Relaxed structures: C2/c LiTa3O8(110) on P-4m2 InGaAs2(100) [zincblende (110)]

2 cells of LiTa3O8(110) on 3 of InGaAs2(100), with [1-10] along [011]; the film is strained by +1.4% and −3.0% in the plane and +0.7% along its normal. The learned potential PET-MAD placed the film on the substrate, for up to three pairs of terminations. DFT then relaxed up to 6 Å on each side of the interface, with the rest of the substrate held and the rest of the film rigid, and the same atoms of each slab alone.

The interface (36 As, 18 Ga, 18 In, 12 Li, 96 O and 36 Ta atoms), relaxed in r2SCAN+rVV10:
216
Lattice="4.1287 5.929 0 -8.2574 5.929 0 0 0 60.48" pbc="T T F"
As -2.07 4.101 6.769
As 2.058 4.101 6.769
As -2.07 10.031 6.769
In -4.135 5.509 7.408
In -0.006 5.509 7.408
In -4.135 11.438 7.408
As 0 1.605 9.016
Ga -2.063 2.978 8.969
Ga 2.066 2.978 8.969
As -4.128 7.534 9.016
As 0 7.534 9.016
Ga -2.063 8.907 8.969
As -2.064 4.307 11.085
As 2.065 4.307 11.085
In -4.128 5.923 11.108
In 0.001 5.923 11.108
As -2.064 10.236 11.085
In -4.128 11.852 11.108
As 0 1.602 13.157
Ga -2.064 2.965 13.157
Ga 2.064 2.965 13.157
As -4.129 7.531 13.157
As 0 7.531 13.157
Ga -2.064 8.893 13.157
In 0 0 15.222
As -2.064 4.327 15.222
As 2.064 4.327 15.222
In -4.129 5.929 15.222
In 0 5.929 15.222
As -2.064 10.256 15.222
As 0 1.602 17.286
Ga -2.064 2.965 17.286
Ga 2.064 2.965 17.286
As -4.129 7.531 17.286
As 0 7.531 17.286
Ga -2.064 8.893 17.286
In 0 0 19.35
As -2.064 4.327 19.35
As 2.064 4.327 19.35
In -4.129 5.929 19.35
In 0 5.929 19.35
As -2.064 10.256 19.35
As 0 1.602 21.415
Ga -2.064 2.965 21.415
Ga 2.064 2.965 21.415
As -4.129 7.531 21.415
As 0 7.531 21.415
Ga -2.064 8.893 21.415
In 0 0 23.479
As -2.064 4.327 23.479
As 2.064 4.327 23.479
In -4.129 5.929 23.479
In 0 5.929 23.479
As -2.064 10.256 23.479
Ga -2.1 2.937 25.519
Ga 2.054 2.966 25.504
As -4.149 7.53 25.543
Ga -2.09 8.899 25.508
As -0.009 1.589 25.598
As -0.044 7.504 25.563
As 2.041 4.456 27.49
As -2.063 10.322 27.546
As -2.127 4.278 27.557
In -4.096 5.966 27.648
In -0.109 5.938 27.68
In 0.002 0.06 27.757
Ga -2.108 8.499 29.134
Ga -6.135 8.636 29.141
Ga -2.479 2.936 29.613
As -0.054 1.816 29.784
As -4.164 7.445 29.822
As -0.192 7.242 29.928
O -3.197 4.329 30.763
O -5.998 4.822 31.958
O -1.742 1.949 32.058
O -6.125 8.357 32.057
Ta -4.159 4.606 32.292
Ta 0.201 1.758 32.455
O 3.871 5.7 32.585
O 0.042 3.704 32.692
Li 1.985 4.576 32.694
O -0.304 8.584 32.681
O -3.931 6.478 32.794
Li -2.102 7.714 32.807
O 0.728 6.05 33.444
O -3.451 8.99 33.376
O -2.515 4.13 33.499
Ta -5.027 7.853 33.596
Ta 1.221 7.876 33.571
Ta -3.006 10.817 33.634
O -6.725 6.882 33.832
Ta -0.803 4.896 33.907
O -0.985 1.725 34.413
O -5.243 4.594 34.411
O -1.707 6.562 34.408
O 2.352 3.541 34.472
O 0.489 8.365 35.331
O -4.348 7.231 35.444
O -3.822 11.179 35.377
O -0.209 4.202 35.503
Ta -0.458 0.973 36.136
Ta -4.596 3.928 36.111
Ta 1.779 4.002 36.227
Ta -2.454 6.947 36.189
O -2.856 4.847 36.323
O 1.962 5.867 36.267
O -2.121 8.783 36.274
O 1.244 1.885 36.395
O -1.464 2.399 37.083
O -5.593 5.364 37.083
O -0.932 6.25 37.174
O -5.061 9.214 37.174
Li 0.826 7.199 37.441
Li -3.303 10.164 37.441
Ta -1.2 4.271 37.478
Ta -5.328 7.235 37.478
O 0.623 4.026 37.891
O -3.506 6.99 37.891
O -0.101 0.163 37.988
O -4.23 3.127 37.988
O -1.915 4.466 39.183
O -6.044 7.431 39.183
O 1.489 6.53 39.28
O -2.64 9.495 39.28
Li 1.284 3.362 39.735
Li -2.845 6.327 39.735
Ta 3.311 6.287 39.694
Ta -0.818 9.251 39.694
O -1.083 7.271 39.996
O -5.212 10.235 39.996
O -0.552 2.228 40.088
O -4.681 5.193 40.088
O -3.277 2.759 40.813
O -7.406 5.724 40.813
O 0.101 4.727 40.892
O -4.027 7.692 40.892
Ta -1.546 3.645 41.024
Ta -5.675 6.609 41.024
Ta 0.38 6.582 40.986
Ta -3.748 9.546 40.986
O 2.312 6.339 41.724
O -1.816 9.303 41.724
O -2.457 5.219 41.793
O -6.585 8.183 41.793
O -0.323 7.07 42.7
O -4.452 10.034 42.7
O -0.968 2.984 42.769
O -5.097 5.948 42.769
Ta 0.965 2.743 43.507
Ta -3.164 5.707 43.507
Ta 2.895 5.678 43.468
Ta -1.234 8.643 43.468
O 1.246 4.594 43.602
O -2.882 7.559 43.602
O -3.634 3.6 43.68
O -7.762 6.564 43.68
O 1.898 7.094 44.404
O -2.23 10.059 44.404
O -1.698 5.016 44.495
O -5.827 7.981 44.495
Ta -1.966 3.037 44.799
Ta -6.094 6.001 44.799
Li 0.06 5.966 44.762
Li -4.068 8.93 44.762
O -0.143 2.792 45.212
O -4.272 5.756 45.212
O 3.262 4.858 45.309
O -0.867 7.823 45.309
O -2.681 3.232 46.505
O -6.81 6.197 46.505
O 0.723 5.296 46.601
O -3.406 8.261 46.601
Ta 2.545 5.053 47.015
Ta -1.583 8.017 47.015
Li 0.518 2.128 47.056
Li -3.611 5.093 47.056
O -1.849 6.037 47.317
O -5.978 9.001 47.317
O -1.318 0.994 47.409
O -5.447 3.959 47.409
O -0.638 3.493 48.229
O -4.766 6.457 48.229
O 0.072 7.439 48.176
O -4.057 10.403 48.176
Ta -0.416 5.343 48.279
Ta -4.544 8.308 48.279
Ta -2.292 2.392 48.438
Ta -6.421 5.357 48.438
O 1.557 5.114 48.993
O -2.572 8.079 48.993
O -3.173 3.904 49.244
O -7.302 6.868 49.244
O -1.605 1.652 50.056
O -5.734 4.617 50.056
O -1.029 5.767 50.074
O -5.158 8.731 50.074
Ta 2.157 4.5 50.635
Ta -1.972 7.465 50.635
Ta 0.243 1.398 51.037
Ta -3.885 4.363 51.037
O 0.749 3.238 51.132
O -3.38 6.202 51.132
O -0.259 8.135 51.145
O -4.388 11.1 51.145
Li -0.644 4.52 51.689
Li -4.772 7.484 51.689
O 1.198 5.668 51.778
O -2.931 8.633 51.778
O -2.398 3.64 51.95
O -6.527 6.605 51.95
Ta 1.375 7.585 52.354
Ta -2.753 10.549 52.354
O -0.862 1.472 52.584
O -4.99 4.436 52.584
O 0.634 7.525 53.903
O -3.494 10.489 53.903

The strained slab of C2/c LiTa3O8(110) alone (12 Li, 96 O and 36 Ta atoms), relaxed in r2SCAN+rVV10:
144
Lattice="4.1287 5.929 0 -8.2574 5.929 0 0 0 38.4" pbc="T T F"
O 0.648 1.831 7.54
O -3.479 4.795 7.541
O -1.964 2.017 8.869
O -6.093 4.981 8.869
Ta -0.076 1.813 9.094
Ta -4.204 4.777 9.094
O 3.707 5.762 9.521
O -0.421 8.726 9.521
O 0.124 3.736 9.66
Li 1.952 4.89 9.734
O -4.005 6.701 9.66
Li -2.176 7.856 9.735
O -2.552 4.238 10.302
O 0.579 6.171 10.331
O -6.681 7.202 10.302
O -3.55 9.136 10.331
Ta 1.072 8.012 10.434
Ta -3.057 10.977 10.433
Ta -0.835 4.908 10.798
Ta -4.963 7.873 10.798
O -1.212 1.829 11.402
O 2.347 3.639 11.38
O -5.341 4.793 11.402
O -1.782 6.604 11.381
O 0.361 8.478 12.216
O -3.768 11.443 12.216
O -0.253 4.298 12.446
O -4.381 7.262 12.446
Ta -0.54 1.082 13.031
Ta -4.668 4.046 13.031
Ta 1.719 4.056 13.167
O 1.94 5.912 13.221
Ta -2.41 7.02 13.167
O -2.189 8.877 13.221
O 1.227 1.974 13.285
O -2.902 4.939 13.285
O -1.503 2.491 14.044
O -5.632 5.455 14.044
O -0.971 6.341 14.135
O -5.1 9.306 14.135
Ta -1.238 4.362 14.439
Ta -5.367 7.327 14.439
Li 0.787 7.291 14.402
Li -3.341 10.255 14.402
O -0.14 0.255 14.949
O -4.268 3.219 14.949
O 0.584 4.117 14.852
O -3.545 7.082 14.852
O -1.954 4.558 16.145
O -6.082 7.522 16.145
O 1.45 6.622 16.241
O -2.679 9.586 16.241
Li 1.245 3.454 16.696
Li -2.883 6.418 16.696
Ta 3.272 6.378 16.655
Ta -0.856 9.342 16.655
O -0.591 2.32 17.049
O 3.007 4.397 16.957
O -4.72 5.284 17.049
O -1.122 7.362 16.957
O -3.316 2.851 17.774
O -7.444 5.815 17.774
O 0.063 4.819 17.853
Ta 0.342 6.673 17.947
O -4.066 7.783 17.853
Ta -3.787 9.638 17.947
Ta -1.585 3.736 17.985
Ta -5.713 6.701 17.985
O 2.274 6.431 18.686
O -1.855 9.395 18.686
O 1.633 2.346 18.754
O -2.495 5.31 18.754
O -1.007 3.075 19.731
O -5.135 6.04 19.731
O -0.361 7.161 19.661
O -4.49 10.126 19.661
Ta 2.856 5.77 20.429
Ta -1.273 8.734 20.429
Ta 0.926 2.834 20.469
Ta -3.202 5.799 20.469
O 0.457 0.727 20.641
O -3.672 3.691 20.641
O 1.208 4.686 20.563
O -2.921 7.65 20.563
O 1.86 7.186 21.365
O -2.269 10.151 21.365
O -1.737 5.107 21.456
O -5.865 8.072 21.456
Li 0.022 6.057 21.724
Li -4.107 9.022 21.724
Ta -2.004 3.128 21.76
Ta -6.133 6.093 21.76
O -0.182 2.883 22.174
O -4.311 5.848 22.174
O 3.223 4.95 22.27
O -0.906 7.914 22.27
O -2.72 3.324 23.466
O -6.848 6.288 23.466
O 0.684 5.388 23.563
O -3.445 8.352 23.563
Li 0.479 2.22 24.018
Ta 2.507 5.144 23.977
Li -3.649 5.184 24.018
Ta -1.622 8.109 23.977
O -1.888 6.128 24.279
O -6.016 9.093 24.279
O -1.357 1.086 24.37
O -5.486 4.05 24.37
O 0.033 7.53 25.137
O -4.095 10.495 25.137
O -0.676 3.584 25.191
Ta -0.454 5.435 25.241
O -4.805 6.549 25.191
Ta -4.583 8.399 25.241
Ta -2.331 2.484 25.4
Ta -6.459 5.448 25.4
O 1.518 5.206 25.955
O -2.611 8.171 25.955
O -3.212 3.995 26.205
O -7.34 6.96 26.205
O -1.644 1.744 27.018
O -5.772 4.708 27.018
O -1.068 5.858 27.035
O -5.196 8.823 27.035
Ta 2.118 4.592 27.596
Ta -2.01 7.556 27.596
Ta 0.205 1.49 27.998
Ta -3.924 4.454 27.998
O 0.71 3.329 28.093
O -3.418 6.294 28.093
O -0.297 8.226 28.107
O -4.426 11.191 28.107
Li -0.682 4.611 28.65
O 1.159 5.76 28.74
Li -4.811 7.576 28.65
O -2.969 8.724 28.74
O -2.437 3.732 28.911
O -6.565 6.696 28.911
Ta 1.337 7.676 29.315
Ta -2.792 10.64 29.315
O -0.9 1.563 29.545
O -5.029 4.528 29.545
O 0.596 7.616 30.864
O -3.533 10.581 30.864

The interface (36 As, 18 Ga, 18 In, 12 Li, 96 O and 36 Ta atoms), relaxed in r2SCAN+rVV10:
216
Lattice="4.1287 5.929 0 -8.2574 5.929 0 0 0 61.44" pbc="T T F"
As -0.004 1.472 6.883
As -4.133 7.401 6.883
As -0.004 7.401 6.883
Ga -2.068 2.571 7.651
Ga -6.197 8.5 7.651
Ga -2.068 8.5 7.651
In 0.001 0.029 9.117
In -4.128 5.958 9.117
In 0.001 5.958 9.117
As -2.065 4.346 9.312
As 2.063 4.346 9.312
As -2.065 10.274 9.312
As 0.002 1.565 11.288
As -4.127 7.494 11.288
As 0.002 7.494 11.288
Ga -2.063 2.944 11.354
Ga -6.191 8.873 11.354
Ga -2.063 8.873 11.354
In 0 0 13.389
As -2.064 4.327 13.389
As 2.064 4.327 13.389
In -4.129 5.929 13.389
In 0 5.929 13.389
As -2.064 10.256 13.389
As 0 1.602 15.454
Ga -2.064 2.965 15.454
Ga 2.064 2.965 15.454
As -4.129 7.531 15.454
As 0 7.531 15.454
Ga -2.064 8.893 15.454
In 0 0 17.518
As -2.064 4.327 17.518
As 2.064 4.327 17.518
In -4.129 5.929 17.518
In 0 5.929 17.518
As -2.064 10.256 17.518
As 0 1.602 19.582
Ga -2.064 2.965 19.582
Ga 2.064 2.965 19.582
As -4.129 7.531 19.582
As 0 7.531 19.582
Ga -2.064 8.893 19.582
In 0 0 21.647
As -2.064 4.327 21.647
As 2.064 4.327 21.647
In -4.129 5.929 21.647
In 0 5.929 21.647
As -2.064 10.256 21.647
As 0 1.602 23.711
Ga -2.064 2.965 23.711
Ga 2.064 2.965 23.711
As -4.129 7.531 23.711
As 0 7.531 23.711
Ga -2.064 8.893 23.711
As 2.103 4.384 25.71
In -0.033 5.901 25.739
As -2.084 4.285 25.775
In -4.116 5.948 25.796
In -8.191 5.97 25.825
As -2.042 10.242 25.804
Ga 2.073 2.994 27.72
Ga -2.064 2.883 27.823
As -0.027 7.465 27.816
As 0.061 1.609 27.925
As -4.094 7.591 27.892
Ga -2.015 8.97 27.95
As 2.312 4.736 29.49
In -4.136 5.553 29.488
In -0.213 5.581 29.619
As -2.161 3.945 30.004
As -2.094 10.13 30.129
In -7.923 6.289 30.308
O -5.649 9.597 31.021
O -0.877 6.779 31.33
O -3.717 6.94 32.403
O 0.297 4.014 32.486
Li -4.167 4.099 32.543
Ta 2.128 3.751 32.766
Ta -1.858 6.774 32.805
O -6.357 7.743 33.13
Li 0.106 0.892 33.176
O -2.254 4.795 33.161
O 2.352 5.663 33.22
O -1.65 8.656 33.282
O -5.353 5.232 33.826
O -4.351 9.198 33.803
O -1.216 2.192 33.897
O -0.272 6.18 34.008
Ta -4.824 7.046 34.027
Ta -0.81 4.04 34.091
Ta -2.638 9.92 34.318
Ta 1.471 6.903 34.384
O 1.136 3.789 34.931
O -2.967 6.782 34.94
O -3.575 2.625 34.989
O -7.747 5.632 34.956
O -5.545 7.516 35.782
O -1.454 4.498 35.859
O 2.066 6.284 36.019
O -2.066 9.32 35.995
Ta 1.784 3.085 36.616
Ta -2.345 6.057 36.631
Ta -0.093 0.133 36.736
Ta -4.228 3.109 36.724
O 0.139 1.991 36.784
O -4 4.968 36.78
O -0.593 6.938 36.87
O -4.718 9.903 36.862
O 0.814 4.499 37.61
O -3.315 7.463 37.61
O -2.783 2.42 37.701
O -6.911 5.385 37.701
Li -1.024 3.37 37.968
Li -5.153 6.334 37.968
Ta 1.079 6.37 38.005
Ta -3.05 9.334 38.005
O 2.901 6.125 38.419
O -1.228 9.089 38.419
O -1.951 5.227 38.515
O -6.08 8.191 38.515
O 0.363 6.565 39.711
O -3.765 9.53 39.711
O -0.362 2.7 39.807
O -4.49 5.665 39.807
Ta 1.461 2.457 40.221
Ta -2.668 5.421 40.221
Li 3.562 5.462 40.262
Li -0.566 8.426 40.262
O -2.933 3.441 40.523
O -7.062 6.405 40.523
O 1.726 4.327 40.615
O -2.403 7.292 40.615
O -0.999 4.859 41.34
O -5.128 7.823 41.34
O 2.38 6.826 41.419
O -1.749 9.791 41.419
Ta -1.47 2.752 41.513
Ta -5.598 5.716 41.513
Ta 0.732 5.744 41.551
Ta -3.396 8.708 41.551
O 0.462 2.509 42.252
O -3.667 5.474 42.252
O -0.178 7.318 42.32
O -4.307 10.283 42.32
O -2.173 3.24 43.227
O -6.302 6.204 43.227
O 1.31 5.083 43.297
O -2.818 8.047 43.297
Ta 1.044 1.849 43.995
Ta -3.084 4.813 43.995
Ta 3.243 4.842 44.034
Ta -0.886 7.806 44.034
O -0.604 0.764 44.129
O -4.732 3.729 44.129
O -1.355 5.699 44.207
O -5.484 8.663 44.207
O 0.048 3.265 44.931
O -4.08 6.229 44.931
O 0.58 7.115 45.022
O -3.548 10.08 45.022
Li -1.79 2.136 45.29
Li -5.919 5.1 45.29
Ta 0.313 5.136 45.326
Ta -3.816 8.1 45.326
O 2.135 4.891 45.74
O -1.993 7.856 45.74
O -2.717 3.993 45.836
O -6.846 6.957 45.836
O -0.403 5.332 47.032
O -4.531 8.296 47.032
O -1.127 1.467 47.129
O -5.256 4.431 47.129
Ta 0.695 1.223 47.542
Ta -3.434 4.187 47.542
Li 2.796 4.228 47.584
Li -1.332 7.192 47.584
O 0.429 8.136 47.844
O -3.699 11.1 47.844
O 0.96 3.093 47.936
O -3.169 6.058 47.936
O -1.778 3.609 48.703
O -5.907 6.573 48.703
O 1.641 5.592 48.757
Ta 1.863 7.442 48.806
O -2.488 8.556 48.757
Ta -2.266 10.407 48.806
Ta -0.014 4.491 48.966
Ta -4.142 7.456 48.966
O -0.294 1.285 49.521
O -4.422 4.249 49.521
O -0.895 6.003 49.771
O -5.024 8.968 49.771
O 0.673 3.752 50.583
O -3.455 6.716 50.583
O 1.249 7.866 50.601
O -2.879 10.83 50.601
Ta 0.307 0.67 51.162
Ta -3.822 3.635 51.162
Ta -1.607 6.462 51.564
Ta -5.736 9.426 51.564
O -2.109 4.305 51.673
O 3.027 5.337 51.659
O -6.238 7.27 51.673
O -1.101 8.301 51.659
Li 1.635 6.619 52.216
Li -2.494 9.583 52.216
O -0.652 1.838 52.306
O -4.781 4.803 52.306
O -0.119 5.739 52.477
O -4.248 8.704 52.477
Ta -0.475 3.755 52.881
Ta -4.604 6.719 52.881
O 1.417 3.571 53.111
O -2.712 6.535 53.111
O -1.216 3.695 54.43
O -5.344 6.66 54.43

The interface (36 As, 18 Ga, 18 In, 12 Li, 96 O and 36 Ta atoms), relaxed in r2SCAN+rVV10:
216
Lattice="4.1287 5.929 0 -8.2574 5.929 0 0 0 61.44" pbc="T T F"
As -0.004 1.472 6.63
As -4.133 7.401 6.63
As -0.004 7.401 6.63
Ga -2.068 2.571 7.398
Ga -6.197 8.5 7.398
Ga -2.068 8.5 7.398
In 0.001 0.029 8.864
In -4.128 5.958 8.864
In 0.001 5.958 8.864
As -2.065 4.346 9.059
As 2.063 4.346 9.059
As -2.065 10.274 9.059
As 0.002 1.565 11.035
As -4.127 7.494 11.035
As 0.002 7.494 11.035
Ga -2.063 2.944 11.101
Ga -6.191 8.873 11.101
Ga -2.063 8.873 11.101
In 0 0 13.136
As -2.064 4.327 13.136
As 2.064 4.327 13.136
In -4.129 5.929 13.136
In 0 5.929 13.136
As -2.064 10.256 13.136
As 0 1.602 15.201
Ga -2.064 2.965 15.201
Ga 2.064 2.965 15.201
As -4.129 7.531 15.201
As 0 7.531 15.201
Ga -2.064 8.893 15.201
In 0 0 17.265
As -2.064 4.327 17.265
As 2.064 4.327 17.265
In -4.129 5.929 17.265
In 0 5.929 17.265
As -2.064 10.256 17.265
As 0 1.602 19.329
Ga -2.064 2.965 19.329
Ga 2.064 2.965 19.329
As -4.129 7.531 19.329
As 0 7.531 19.329
Ga -2.064 8.893 19.329
In 0 0 21.394
As -2.064 4.327 21.394
As 2.064 4.327 21.394
In -4.129 5.929 21.394
In 0 5.929 21.394
As -2.064 10.256 21.394
As 0 1.602 23.458
Ga -2.064 2.965 23.458
Ga 2.064 2.965 23.458
As -4.129 7.531 23.458
As 0 7.531 23.458
Ga -2.064 8.893 23.458
As -2.047 4.343 25.505
In -4.134 5.932 25.515
In 0.038 5.925 25.504
As -2.077 10.262 25.483
In -0.018 0.016 25.553
As 2.071 4.287 25.555
As 0.075 7.6 27.534
Ga -2.043 8.864 27.498
Ga -1.994 3.056 27.613
As -4.141 7.554 27.595
As -0.018 1.568 27.681
Ga 2.025 2.981 27.682
In -4.105 5.541 29.208
In 0.035 5.677 29.221
In -4.165 11.512 29.493
As -2.079 10.034 29.586
As -1.985 4.211 29.781
As 1.989 4.114 29.875
O -7.843 6.288 31.546
Li 0.381 2.383 31.583
O 0.221 8.72 31.673
Li -1.28 9.798 31.922
O -1.071 2.721 32.818
O -5.243 5.69 32.776
Ta -2.958 2.876 33.158
Ta -7.092 5.974 33.174
O -2.715 4.846 33.451
O -6.848 7.909 33.468
O -3.023 9.948 33.48
O 1.085 6.934 33.663
O -0.467 0.482 34.344
O -4.655 3.455 34.273
O -3.594 7.428 34.268
O 0.521 4.463 34.372
Ta -4.089 5.621 34.409
Ta -0.017 2.688 34.516
Ta 1.911 5.697 34.805
Ta -2.275 8.702 34.758
O -6.022 5.918 35.297
O -1.876 2.93 35.353
O -1.267 7.136 35.442
O -5.343 10.024 35.428
O 0.73 2.216 36.232
O -3.417 5.157 36.172
O 1.349 6.38 36.438
O -2.791 9.363 36.415
Ta -2.497 3.676 37.043
Ta -6.614 6.61 37.013
Ta -0.618 6.635 37.141
O -0.862 4.771 37.195
O -4.975 7.704 37.202
Ta -4.752 9.57 37.158
O -0.115 8.726 37.31
O -4.242 11.682 37.298
O -1.526 2.265 38.032
O -5.655 5.229 38.032
O 2.07 4.343 38.123
O -2.058 7.308 38.123
Li 0.312 3.394 38.391
Ta 2.337 6.323 38.427
Li -3.817 6.358 38.391
Ta -1.791 9.287 38.427
O 0.515 6.567 38.841
O -3.613 9.532 38.841
O -2.89 4.501 38.937
O -7.018 7.466 38.937
O 3.053 6.127 40.133
O -1.076 9.091 40.133
O -0.351 4.063 40.23
O -4.479 7.027 40.23
Ta -2.173 4.307 40.644
Ta -6.302 7.271 40.644
Li -0.146 7.231 40.684
Li -4.275 10.195 40.684
O 2.221 3.323 40.946
O -1.908 6.287 40.946
O -2.438 2.436 41.038
O -6.567 5.401 41.038
O 0.286 1.905 41.763
O -3.842 4.869 41.763
O 1.037 5.866 41.841
O -3.092 8.831 41.841
Ta 0.757 4.011 41.935
Ta -3.371 6.976 41.935
Ta 2.684 6.949 41.974
Ta -1.445 9.913 41.974
O -1.175 4.254 42.674
O 3.595 5.374 42.742
O -5.303 7.219 42.674
O -0.534 8.339 42.742
O 1.461 3.524 43.649
O -2.668 6.488 43.649
O -2.023 1.68 43.719
O -6.151 4.645 43.719
Ta -1.757 4.915 44.417
Ta -5.886 7.879 44.417
Ta 0.173 7.851 44.457
Ta -3.956 10.815 44.457
O 0.643 1.064 44.629
O -3.486 4.029 44.629
O -0.109 5.999 44.551
O -4.237 8.964 44.551
O -0.76 3.499 45.353
O 2.836 5.577 45.444
O -4.889 6.463 45.353
O -1.293 8.542 45.444
Ta -1.025 1.627 45.748
Ta -5.154 4.592 45.748
Li 1.078 4.628 45.712
Li -3.051 7.592 45.712
O 1.281 7.801 46.162
O -2.848 10.766 46.162
O -2.124 5.735 46.259
O -6.253 8.7 46.259
O -0.31 1.432 47.454
O -4.438 4.396 47.454
O 0.415 5.297 47.551
O -3.714 8.261 47.551
Li -3.509 2.536 48.006
Li -7.637 5.5 48.006
Ta -1.407 5.54 47.965
Ta -5.536 8.505 47.965
O 2.987 4.556 48.267
O -1.142 7.521 48.267
O -1.672 3.67 48.359
O -5.801 6.634 48.359
O 1.05 3.139 49.093
O -3.079 6.103 49.093
Ta 1.557 5.258 49.242
O 1.789 7.119 49.186
Ta -2.572 8.222 49.242
O -2.34 10.084 49.186
Ta -0.703 2.292 49.367
Ta -4.831 5.257 49.367
O -0.409 5.468 49.956
O -4.537 8.433 49.956
O 0.189 0.762 50.201
O -3.94 3.727 50.201
O 2.177 4.767 50.949
O -1.952 7.732 50.949
O -1.333 2.996 51.065
O -5.462 5.961 51.065
Ta -0.957 6.129 51.609
Ta -5.085 9.094 51.609
Ta -3.207 3.258 51.922
Ta -7.336 6.222 51.922
O 1.431 2.491 52.09
O -2.697 5.456 52.09
O 0.382 7.409 52.078
O -3.746 10.373 52.078
O -0.116 4.92 52.805
O -4.244 7.885 52.805
O -0.409 1.041 53.028
O -4.537 4.005 53.028
Ta -0.209 3.031 53.261
Ta -4.338 5.995 53.261
O -2.093 3.176 53.596
O -6.221 6.141 53.596
Li -3.247 3.991 54.781
Li -7.375 6.955 54.781
O 0.52 2.847 54.865
O -3.609 5.811 54.865

The strained slab of C2/c LiTa3O8(110) alone (12 Li, 96 O and 36 Ta atoms), relaxed in r2SCAN+rVV10:
144
Lattice="4.1287 5.929 0 -8.2574 5.929 0 0 0 38.4" pbc="T T F"
O -3.725 3.08 7.536
O -7.854 6.044 7.535
Li 0.074 1.958 7.598
Li -4.051 4.924 7.6
O -1.115 2.748 8.793
O -5.244 5.713 8.793
Ta -2.994 2.896 9.139
Ta -7.122 5.861 9.138
O 1.333 1.924 9.374
O -2.795 4.889 9.374
O 1.03 6.936 9.59
O -3.099 9.901 9.589
O -0.513 0.476 10.305
O -4.641 3.441 10.307
O 0.531 4.439 10.324
O -3.599 7.404 10.325
Ta -0.005 2.66 10.477
Ta -4.134 5.625 10.478
Ta 1.873 5.718 10.775
Ta -2.256 8.683 10.775
O -1.879 2.933 11.329
O -6.008 5.898 11.329
O -1.253 7.09 11.443
O -5.382 10.054 11.443
O 0.729 2.192 12.194
O -3.4 5.157 12.194
O 1.342 6.383 12.428
O -2.787 9.347 12.428
Ta -2.487 3.646 13.037
Ta -6.616 6.611 13.037
Ta -0.623 6.613 13.148
Ta -4.752 9.577 13.148
O -0.855 4.745 13.204
O -4.984 7.709 13.204
O -0.114 8.715 13.307
O -4.243 11.68 13.307
O -1.528 2.254 14.036
O -5.656 5.219 14.036
O 2.069 4.333 14.127
O -2.06 7.297 14.127
Li 0.311 3.383 14.395
Li -3.818 6.348 14.395
Ta 2.336 6.312 14.431
Ta -1.792 9.277 14.431
O 0.514 6.557 14.845
O -3.615 9.522 14.845
O -2.891 4.491 14.941
O -7.02 7.455 14.941
O 3.052 6.116 16.137
O -1.077 9.081 16.137
O -0.352 4.052 16.233
O -4.481 7.017 16.233
Ta -2.174 4.296 16.648
Ta -6.303 7.261 16.648
Li -0.147 7.221 16.689
Li -4.276 10.185 16.689
O 2.22 3.312 16.949
O -1.909 6.277 16.949
O -2.439 2.426 17.041
O -6.568 5.39 17.041
O 0.285 1.894 17.767
O -3.843 4.859 17.767
O 1.035 5.856 17.845
O -3.093 8.82 17.845
Ta 0.756 4.001 17.939
Ta -3.372 6.966 17.939
Ta 2.683 6.938 17.977
Ta -1.446 9.903 17.977
O -1.176 4.244 18.678
O 3.593 5.364 18.747
O -5.304 7.208 18.678
O -0.535 8.328 18.747
O -2.024 1.67 19.723
O 1.459 3.513 19.653
O -6.153 4.635 19.723
O -2.669 6.478 19.653
Ta -1.758 4.904 20.421
Ta -5.887 7.869 20.421
Ta 0.172 7.84 20.461
Ta -3.957 10.805 20.461
O 0.641 1.054 20.633
O -3.487 4.019 20.633
O -0.11 5.989 20.555
O -4.239 8.953 20.555
O -0.762 3.488 21.357
O 2.835 5.567 21.448
O -4.89 6.453 21.357
O -1.294 8.531 21.448
Li 1.076 4.617 21.716
Li -3.052 7.582 21.716
Ta -1.026 1.617 21.752
Ta -5.155 4.582 21.752
O 1.28 7.791 22.166
O -2.849 10.755 22.166
O -2.125 5.725 22.263
O -6.254 8.689 22.263
O -0.311 1.421 23.458
O -4.439 4.386 23.458
O 0.414 5.286 23.555
O -3.715 8.251 23.555
Li -3.51 2.525 24.01
Li -7.639 5.49 24.01
Ta -1.409 5.53 23.969
Ta -5.537 8.495 23.969
O 2.986 4.546 24.271
O -1.143 7.511 24.271
O -1.674 3.659 24.363
O -5.802 6.624 24.363
O 1.049 3.128 25.097
O -3.08 6.093 25.097
Ta 1.556 5.247 25.246
O 1.788 7.109 25.19
Ta -2.573 8.212 25.246
O -2.341 10.073 25.19
Ta -0.704 2.282 25.372
Ta -4.833 5.247 25.372
O -0.41 5.458 25.96
O -4.538 8.422 25.96
O 0.187 0.752 26.205
O -3.941 3.716 26.205
O 2.175 4.757 26.953
O -1.953 7.721 26.953
O -1.335 2.986 27.069
O -5.463 5.951 27.069
Ta -0.958 6.119 27.613
Ta -5.086 9.083 27.613
Ta -3.209 3.247 27.926
Ta -7.337 6.212 27.926
O 1.43 2.481 28.094
O -2.699 5.445 28.094
O 0.381 7.398 28.082
O -3.748 10.363 28.082
O -0.117 4.91 28.809
O -4.246 7.874 28.809
O -0.41 1.03 29.031
O -4.539 3.995 29.031
Ta -0.21 3.021 29.265
Ta -4.339 5.985 29.265
O -2.094 3.166 29.599
O -6.223 6.13 29.599
Li -3.248 3.98 30.785
Li -7.377 6.945 30.785
O 0.519 2.836 30.869
O -3.61 5.801 30.869
